Relaxed structures from a DFT study of these cases:
- Ti (P63/mmc)
- pseudomorphic Ti on V(100)

They can include metastable forms and reference structures, such as a clean host or a free molecule. Learned potentials proposed many of the starting structures, and made any amorphous part.

Whole layers (TiV10, net moment 0.6 μB), relaxed in r2SCAN+rVV10 with the first 2 atoms held:
11
Lattice="2.9752 0 0 0 2.9752 0 0 0 35.4" pbc="T T F"
V 0 0 2
V 1.488 1.488 3.488
V 2.974 0 4.962
V 1.483 1.488 6.474
V 2.964 0 7.953
V 1.468 1.488 9.44
V 2.948 0 10.929
V 1.456 1.488 12.423
V 2.942 0 13.922
V 1.455 1.488 15.373
Ti 2.943 0 16.939

Whole layers (TiV10), relaxed in PBEsol with the first 2 atoms held:
11
Lattice="2.9587 0 0 0 2.9587 0 0 0 35.2035" pbc="T T F"
V 0 0 1.989
V 1.479 1.479 3.468
V 2.958 0 4.903
V 1.477 1.479 6.424
V 2.954 0 7.89
V 1.472 1.479 9.367
V 2.949 0 10.85
V 1.466 1.479 12.329
V 2.943 0 13.828
V 1.463 1.479 15.27
Ti 2.942 0 16.803

Whole layers (TiV10), relaxed in rev-vdW-DF2 with the first 2 atoms held:
11
Lattice="2.976 0 0 0 2.976 0 0 0 35.4096" pbc="T T F"
V 0 0 2
V 1.488 1.488 3.489
V 2.976 0 4.933
V 1.487 1.488 6.463
V 2.973 0 7.937
V 1.483 1.488 9.423
V 2.968 0 10.914
V 1.478 1.488 12.402
V 2.965 0 13.911
V 1.477 1.488 15.361
Ti 2.965 0 16.904

Whole layers (TiV10, net moment 0.4 μB), relaxed in RPBE with the first 2 atoms held:
11
Lattice="3.0213 0 0 0 3.0213 0 0 0 35.9483" pbc="T T F"
V 0 0 2.031
V 1.511 1.511 3.542
V 0 0 5.018
V 1.51 1.511 6.561
V 3.018 0 8.061
V 1.506 1.511 9.57
V 3.015 0 11.083
V 1.502 1.511 12.596
V 3.011 0 14.123
V 1.5 1.511 15.599
Ti 3.01 0 17.162

Whole layers (Ti2V10, net moment 3 μB), relaxed in r2SCAN+rVV10 with the first 2 atoms held:
12
Lattice="2.9752 0 0 0 2.9752 0 0 0 35.4" pbc="T T F"
V 0 0 2
V 1.488 1.488 3.488
V 2.973 0 4.963
V 1.48 1.488 6.474
V 2.962 0 7.947
V 1.469 1.488 9.437
V 2.952 0 10.921
V 1.462 1.488 12.414
V 2.949 0 13.904
V 1.46 1.488 15.348
Ti 2.947 0 17.1
Ti 1.46 1.488 18.935

Whole layers (Ti2V10, net moment 0.6 μB), relaxed in PBEsol with the first 2 atoms held:
12
Lattice="2.9587 0 0 0 2.9587 0 0 0 35.2035" pbc="T T F"
V 0 0 1.989
V 1.479 1.479 3.468
V 0 0 4.904
V 1.481 1.479 6.424
V 0.004 0 7.889
V 1.485 1.479 9.373
V 0.007 0 10.845
V 1.485 1.479 12.334
V 0.003 0 13.832
V 1.479 1.479 15.217
Ti 2.957 0 16.94
Ti 1.477 1.479 18.712

Whole layers (Ti2V10, net moment 0.6 μB), relaxed in rev-vdW-DF2 with the first 2 atoms held:
12
Lattice="2.976 0 0 0 2.976 0 0 0 35.4096" pbc="T T F"
V 0 0 2
V 1.488 1.488 3.489
V 2.975 0 4.935
V 1.484 1.488 6.463
V 2.967 0 7.935
V 1.475 1.488 9.429
V 2.959 0 10.909
V 1.466 1.488 12.405
V 2.947 0 13.915
V 1.451 1.488 15.306
Ti 2.937 0 17.04
Ti 1.449 1.488 18.823

Whole layers (Ti2V10, net moment 1.4 μB), relaxed in RPBE with the first 2 atoms held:
12
Lattice="3.0213 0 0 0 3.0213 0 0 0 35.9483" pbc="T T F"
V 0 0 2.031
V 1.511 1.511 3.542
V 0 0 5.018
V 1.511 1.511 6.56
V 0 0 8.058
V 1.51 1.51 9.574
V 3.021 0 11.075
V 1.51 1.51 12.597
V 3.02 0 14.125
V 1.508 1.51 15.535
Ti 3.018 0 17.311
Ti 1.508 1.511 19.137

Whole layers (Ti3V10, net moment 1.3 μB), relaxed in r2SCAN+rVV10 with the first 2 atoms held:
13
Lattice="2.9752 0 0 0 2.9752 0 0 0 35.4" pbc="T T F"
V 0 0 2
V 1.488 1.488 3.488
V 2.974 0 4.963
V 1.486 1.488 6.473
V 2.972 0 7.949
V 1.483 1.488 9.437
V 2.97 0 10.921
V 1.482 1.488 12.418
V 2.97 0 13.91
V 1.484 1.488 15.346
Ti 2.972 0 17.003
Ti 1.485 1.488 19.072
Ti 2.972 0 20.91

Whole layers (Ti3V10, net moment 0.5 μB), relaxed in PBEsol with the first 2 atoms held:
13
Lattice="2.9587 0 0 0 2.9587 0 0 0 35.2035" pbc="T T F"
V 0 0 1.989
V 1.479 1.479 3.468
V 0 0 4.904
V 1.48 1.479 6.424
V 0.001 0 7.89
V 1.481 1.479 9.372
V 0.002 0 10.849
V 1.481 1.479 12.333
V 0 0 13.833
V 1.478 1.479 15.232
Ti 2.956 0 16.906
Ti 1.477 1.479 18.885
Ti 2.956 0 20.662

Whole layers (Ti3V10, net moment 0.5 μB), relaxed in rev-vdW-DF2 with the first 2 atoms held:
13
Lattice="2.976 0 0 0 2.976 0 0 0 35.4096" pbc="T T F"
V 0 0 2.001
V 1.488 1.488 3.489
V 2.975 0 4.934
V 1.487 1.488 6.464
V 2.974 0 7.937
V 1.486 1.488 9.429
V 2.972 0 10.914
V 1.482 1.488 12.406
V 2.967 0 13.917
V 1.476 1.488 15.323
Ti 2.963 0 17.009
Ti 1.475 1.488 18.997
Ti 2.963 0 20.784

Whole layers (Ti3V10), relaxed in RPBE with the first 2 atoms held:
13
Lattice="3.0213 0 0 0 3.0213 0 0 0 35.9483" pbc="T T F"
V 0 0 2.031
V 1.511 1.511 3.542
V 0 0 5.018
V 1.511 1.511 6.561
V 0.001 0 8.059
V 1.511 1.511 9.573
V 0.001 0 11.079
V 1.511 1.511 12.597
V 0 0 14.124
V 1.51 1.511 15.555
Ti 3.02 0 17.271
Ti 1.509 1.511 19.317
Ti 3.02 0 21.14

Whole layers (TiV10), relaxed in PBEsol with the first 2 atoms held:
11
Lattice="2.9587 0 0 0 2.9587 0 0 0 35.2035" pbc="T T F"
V 0 0 1.989
V 1.479 1.479 3.468
V 0.001 0 4.902
V 1.482 1.479 6.425
V 0.001 0 7.893
V 1.48 1.479 9.359
V 0.001 0 10.857
V 1.479 1.479 12.334
V 2.957 0 13.771
Ti 1.479 1.479 15.419
V 2.958 0 16.982

Whole layers (TiV10), relaxed in rev-vdW-DF2 with the first 2 atoms held:
11
Lattice="2.976 0 0 0 2.976 0 0 0 35.4096" pbc="T T F"
V 0 0 2
V 1.488 1.488 3.489
V 0.002 0 4.933
V 1.493 1.488 6.464
V 0.007 0 7.941
V 1.497 1.488 9.415
V 0.009 0 10.922
V 1.497 1.488 12.409
V 0.009 0 13.854
Ti 1.496 1.488 15.514
V 0.008 0 17.093

Whole layers (TiV10, net moment 0.8 μB), relaxed in RPBE with the first 2 atoms held:
11
Lattice="3.0213 0 0 0 3.0213 0 0 0 35.9483" pbc="T T F"
V 0 0 2.031
V 1.511 1.511 3.542
V 3.019 0 5.017
V 1.504 1.511 6.563
V 3.01 0 8.062
V 1.495 1.511 9.561
V 3.003 0 11.09
V 1.491 1.511 12.601
V 3 0 14.059
Ti 1.488 1.511 15.756
V 2.997 0 17.362

Whole layers (TiV10, net moment 2.5 μB), relaxed in r2SCAN+rVV10 with the first 2 atoms held:
11
Lattice="2.9752 0 0 0 2.9752 0 0 0 35.4" pbc="T T F"
V 0 0 2
V 1.488 1.488 3.488
V 2.974 0 4.964
V 1.482 1.488 6.478
V 2.965 0 7.951
V 1.473 1.488 9.428
V 2.957 0 10.932
V 1.468 1.488 12.423
V 2.955 0 13.852
Ti 1.467 1.488 15.575
V 2.954 0 17.365
